Relaxed crystal structures

HoMn6Ge6 (P6/mmm), relaxed in r2SCAN:
{"group": "P6/mmm", "cell": {"a": 5.173, "c": 8.132}, "sites": [["Ho", "1a", 0, 0, 0], ["Mn", "6i", 0.5, 0, 0.2513], ["Ge", "2c", "1/3", "2/3", 0], ["Ge", "2d", "1/3", "2/3", 0.5], ["Ge", "2e", 0, 0, 0.344]]}

Mn5Si2 (P41212), relaxed in r2SCAN:
{"group": "P4_12_12", "cell": {"a": 8.961, "c": 8.917}, "sites": [["Mn", "4a", 0.05, 0.05, 0], ["Mn", "4a", 0.3569, 0.3569, 0], ["Mn", "8b", 0.0112, 0.6008, 0.829], ["Mn", "8b", 0.0468, 0.1256, 0.2873], ["Mn", "8b", 0.0783, 0.315, 0.8334], ["Mn", "8b", 0.1766, 0.7752, 0.601], ["Si", "8b", 0.029, 0.2306, 0.542], ["Si", "8b", 0.1069, 0.3076, 0.1066]]}

CaDy3Mn4Si4 (P4mm), relaxed in r2SCAN:
{"group": "P4mm", "cell": {"a": 4.04, "c": 14.299}, "sites": [["Ca", "1a", 0, 0, 0], ["Dy", "1a", 0, 0, 0.5028], ["Dy", "1b", 0.5, 0.5, 0.1613], ["Dy", "1b", 0.5, 0.5, 0.6562], ["Mn", "2c", 0.5, 0, 0.3309], ["Mn", "2c", 0.5, 0, 0.8277], ["Si", "1a", 0, 0, 0.2212], ["Si", "1a", 0, 0, 0.7168], ["Si", "1b", 0.5, 0.5, 0.441], ["Si", "1b", 0.5, 0.5, 0.935]]}
